Relaxed structures from a DFT study of HNEt2 adsorbed on Si(100)-(2×1), with one Cl on each dimer atom

They can include metastable forms and reference structures, such as a clean host or a free molecule. Learned potentials proposed many of the starting structures, and made any amorphous part.

A slab (C4Cl8H27NSi56), relaxed in r2SCAN+rVV10 with the first 32 atoms held:
96
Lattice="10.8715 0 0 0 10.8715 0 0 0 32" pbc="T T F"
H 0.805 0.805 5.004
H 6.24 0.804 5
H 1.913 1.913 5.004
H 7.35 1.914 5
H 3.523 3.523 5.004
H 8.958 3.522 5
H 4.63 4.63 5.004
H 10.068 4.632 5
H 0.804 6.24 5
H 6.241 6.241 5.004
H 7.348 7.348 5.004
H 1.914 7.35 5
H 3.522 8.958 5
H 8.959 8.959 5.004
H 4.632 10.068 5
H 10.066 10.066 5.004
Si 0 0 5.927
Si 5.436 0 5.927
Si 2.718 2.718 5.927
Si 8.154 2.718 5.927
Si 0 5.436 5.927
Si 5.436 5.436 5.927
Si 2.718 8.154 5.927
Si 8.154 8.154 5.927
Si 4.077 1.359 7.286
Si 9.513 1.359 7.286
Si 1.359 4.077 7.286
Si 6.795 4.077 7.286
Si 4.077 6.795 7.286
Si 9.513 6.795 7.286
Si 1.359 9.513 7.286
Si 6.795 9.513 7.286
Si 8.132 0.022 8.644
Si 5.457 2.696 8.643
Si 10.85 2.74 8.642
Si 8.175 5.415 8.642
Si 2.696 5.458 8.644
Si 0.022 8.132 8.643
Si 5.414 8.176 8.643
Si 2.74 10.85 8.642
Si 1.359 1.359 9.92
Si 4.077 4.077 9.923
Si 6.795 6.795 9.922
Si 9.512 9.512 9.923
Si 6.793 1.358 10.078
Si 9.512 4.077 10.076
Si 1.36 6.797 10.079
Si 4.077 9.513 10.077
Si 0.002 0 11.242
Si 2.718 2.717 11.243
Si 5.436 5.436 11.245
Si 8.153 8.152 11.245
Si 8.152 2.718 11.472
Si 0 5.437 11.472
Si 2.72 8.156 11.477
Si 5.433 10.87 11.477
Si 9.579 1.294 12.718
Si 4.006 1.423 12.728
Si 1.423 4.011 12.72
Si 6.731 4.144 12.725
Si 4.145 6.731 12.727
Si 9.446 6.858 12.726
Si 6.858 9.444 12.727
Si 1.295 9.583 12.727
Si 2.204 0.514 13.946
Si 0.491 2.225 13.94
Si 4.931 3.222 13.932
Si 3.221 4.931 13.931
Si 7.657 5.932 13.949
Si 5.945 7.644 13.945
Si 10.368 8.658 13.932
Si 8.658 10.368 13.93
Cl 10.807 2.77 15.844
Cl 2.696 0.022 15.886
Cl 5.418 2.731 15.873
Cl 2.729 5.418 15.872
Cl 8.183 5.402 15.867
Cl 5.444 8.144 15.88
Cl 10.86 8.174 15.874
Cl 8.17 10.859 15.87
H 0.249 5.739 17.532
H 7.713 2.279 17.66
H 9.968 1.778 18.62
H 0.823 3.568 18.62
C 0.36 5.67 18.615
C 7.854 2.163 18.736
N 9.641 3.821 18.662
H 1.366 5.994 18.885
H 7.591 1.142 19.015
H 8.953 4.483 19.01
C 9.288 2.483 19.11
C 0.097 4.25 19.076
H 10.523 6.367 19.07
H 7.157 2.838 19.241
H 9.434 2.355 20.197
H 0.239 4.17 20.169

A slab (C4Cl8H27NSi56), relaxed in r2SCAN+rVV10 with the first 32 atoms held:
96
Lattice="10.8715 0 0 0 10.8715 0 0 0 32" pbc="T T F"
H 0.805 0.805 5.004
H 6.24 0.804 5
H 1.913 1.913 5.004
H 7.35 1.914 5
H 3.523 3.523 5.004
H 8.958 3.522 5
H 4.63 4.63 5.004
H 10.068 4.632 5
H 0.804 6.24 5
H 6.241 6.241 5.004
H 7.348 7.348 5.004
H 1.914 7.35 5
H 3.522 8.958 5
H 8.959 8.959 5.004
H 4.632 10.068 5
H 10.066 10.066 5.004
Si 0 0 5.927
Si 5.436 0 5.927
Si 2.718 2.718 5.927
Si 8.154 2.718 5.927
Si 0 5.436 5.927
Si 5.436 5.436 5.927
Si 2.718 8.154 5.927
Si 8.154 8.154 5.927
Si 4.077 1.359 7.286
Si 9.513 1.359 7.286
Si 1.359 4.077 7.286
Si 6.795 4.077 7.286
Si 4.077 6.795 7.286
Si 9.513 6.795 7.286
Si 1.359 9.513 7.286
Si 6.795 9.513 7.286
Si 8.132 0.022 8.644
Si 5.457 2.697 8.643
Si 10.851 2.739 8.643
Si 8.176 5.414 8.642
Si 2.696 5.458 8.644
Si 0.022 8.132 8.643
Si 5.415 8.175 8.643
Si 2.74 10.849 8.642
Si 1.36 1.358 9.922
Si 4.078 4.077 9.924
Si 6.796 6.795 9.922
Si 9.513 9.512 9.924
Si 6.794 1.359 10.078
Si 9.513 4.077 10.076
Si 1.359 6.796 10.078
Si 4.077 9.512 10.077
Si 0.002 -0.001 11.245
Si 2.718 2.716 11.243
Si 5.437 5.438 11.245
Si 8.154 8.153 11.247
Si 5.435 0 11.475
Si 8.153 2.719 11.473
Si -0.001 5.436 11.473
Si 2.719 8.155 11.475
Si 9.576 1.292 12.723
Si 4.011 1.424 12.727
Si 1.426 4.013 12.719
Si 6.731 4.144 12.726
Si 4.14 6.727 12.725
Si 9.447 6.859 12.729
Si 6.86 9.447 12.727
Si 1.295 9.58 12.729
Si 2.211 0.51 13.942
Si 0.499 2.221 13.931
Si 4.93 3.226 13.931
Si 3.218 4.933 13.94
Si 7.648 5.942 13.943
Si 5.935 7.651 13.938
Si 10.37 8.656 13.941
Si 8.658 10.367 13.94
Cl 2.7 0.029 15.885
Cl 5.434 2.737 15.871
Cl 10.856 2.732 15.861
Cl 2.745 5.392 15.887
Cl 8.14 5.455 15.885
Cl 0.003 8.153 15.874
Cl 5.434 8.152 15.873
Cl 8.163 10.866 15.876
H 0.132 5.593 17.693
H 5.001 5.815 17.963
H 1.444 3.564 18.256
H 3.797 3.672 18.316
C 0.088 5.173 18.699
H 10.067 4.547 18.773
N 2.531 5.195 18.895
C 1.339 4.367 18.993
C 4.978 5.351 18.95
C 3.767 4.45 19.087
H 5.901 4.785 19.087
H 10.846 5.998 19.406
H 2.48 5.957 19.564
H 4.963 6.148 19.699
H 1.251 3.875 19.978
H 3.791 3.926 20.059

A slab (C4Cl8H27NSi56), relaxed in r2SCAN+rVV10 with the first 32 atoms held:
96
Lattice="10.8715 0 0 0 10.8715 0 0 0 32" pbc="T T F"
H 0.805 0.805 5.004
H 6.24 0.804 5
H 1.913 1.913 5.004
H 7.35 1.914 5
H 3.523 3.523 5.004
H 8.958 3.522 5
H 4.63 4.63 5.004
H 10.068 4.632 5
H 0.804 6.24 5
H 6.241 6.241 5.004
H 7.348 7.348 5.004
H 1.914 7.35 5
H 3.522 8.958 5
H 8.959 8.959 5.004
H 4.632 10.068 5
H 10.066 10.066 5.004
Si 0 0 5.927
Si 5.436 0 5.927
Si 2.718 2.718 5.927
Si 8.154 2.718 5.927
Si 0 5.436 5.927
Si 5.436 5.436 5.927
Si 2.718 8.154 5.927
Si 8.154 8.154 5.927
Si 4.077 1.359 7.286
Si 9.513 1.359 7.286
Si 1.359 4.077 7.286
Si 6.795 4.077 7.286
Si 4.077 6.795 7.286
Si 9.513 6.795 7.286
Si 1.359 9.513 7.286
Si 6.795 9.513 7.286
Si 8.132 0.023 8.642
Si 5.457 2.697 8.643
Si 10.85 2.74 8.643
Si 8.175 5.415 8.643
Si 2.696 5.458 8.643
Si 0.022 8.132 8.643
Si 5.414 8.176 8.642
Si 2.74 10.85 8.643
Si 1.359 1.361 9.923
Si 4.077 4.078 9.923
Si 6.794 6.795 9.923
Si 9.512 9.513 9.921
Si 6.795 1.36 10.077
Si 9.513 4.077 10.077
Si 1.359 6.795 10.077
Si 4.078 9.512 10.077
Si 10.87 0.001 11.243
Si 2.718 2.72 11.246
Si 5.434 5.437 11.246
Si 8.153 8.155 11.243
Si 5.436 0 11.474
Si 8.154 2.718 11.474
Si 0.001 5.436 11.473
Si 2.719 8.153 11.474
Si 9.577 1.293 12.726
Si 4.012 1.425 12.724
Si 1.424 4.013 12.729
Si 6.73 4.143 12.725
Si 4.141 6.73 12.729
Si 9.446 6.86 12.721
Si 6.861 9.449 12.726
Si 1.295 9.58 12.721
Si 2.213 0.506 13.936
Si 0.501 2.215 13.938
Si 4.936 3.219 13.939
Si 3.225 4.929 13.942
Si 7.649 5.941 13.936
Si 5.94 7.652 13.938
Si 10.37 8.657 13.929
Si 8.659 10.367 13.941
Cl 2.7 0.013 15.873
Cl 0.008 2.707 15.875
Cl 5.434 2.719 15.872
Cl 2.748 5.402 15.892
Cl 8.147 5.454 15.873
Cl 5.448 8.146 15.875
Cl 0.005 8.153 15.863
Cl 8.172 10.853 15.881
H 10.63 5.162 17.553
H 3.11 8.575 17.672
H 1.439 6.858 17.851
C 10.47 5.236 18.632
H 10.009 7.343 18.641
C 2.972 8.737 18.744
H 0.849 9.116 18.654
H 9.441 4.933 18.838
N 1.24 7.025 18.832
H 3.216 9.779 18.958
H 0.275 4.533 19.121
C 10.733 6.651 19.108
C 1.546 8.412 19.145
H 3.677 8.095 19.274
H 10.577 6.724 20.189
H 1.415 8.549 20.224
